Relaxed surfaces of Ag (Fm-3m)

Miller indices refer to the conventional cell with roughly a = 4.1 Å. A slab's termination, or an adsorbate's site, needn't be the most stable one. Unless it was free, the lattice is the bulk crystal's, which may come from another functional.

A (111) slab with S added as an adsorbate (Ag12S), relaxed in RPBE with the first 6 atoms held:
13
Lattice="0 5.1573 0 -4.4663 2.5786 0 0 0 21.6935" pbc="T T F"
Ag 0 0 5.966
Ag -1.489 2.579 5.966
Ag -2.978 5.157 5.966
Ag -2.978 1.719 8.387
Ag 0 1.719 8.387
Ag -1.489 4.298 8.387
Ag -2.951 3.422 10.836
Ag 0 3.468 10.836
Ag -1.516 6 10.836
Ag -1.55 2.612 13.258
Ag 0 5.084 13.256
Ag -2.916 5.19 13.258
S 0 1.715 14.939

A (111) slab with S added as an adsorbate (Ag12S), relaxed in RPBE with the first 6 atoms held:
13
Lattice="0 5.1573 0 -4.4663 2.5786 0 0 0 21.6935" pbc="T T F"
Ag 0 0 5.966
Ag -1.489 2.579 5.966
Ag -2.978 5.157 5.966
Ag -2.978 1.719 8.387
Ag 0 1.719 8.387
Ag -1.489 4.298 8.387
Ag -1.489 0.86 10.824
Ag -2.978 3.438 10.841
Ag 0 3.438 10.841
Ag -4.423 2.553 13.279
Ag -1.489 2.629 13.279
Ag -3.021 5.132 13.279
S -1.489 0.86 14.99
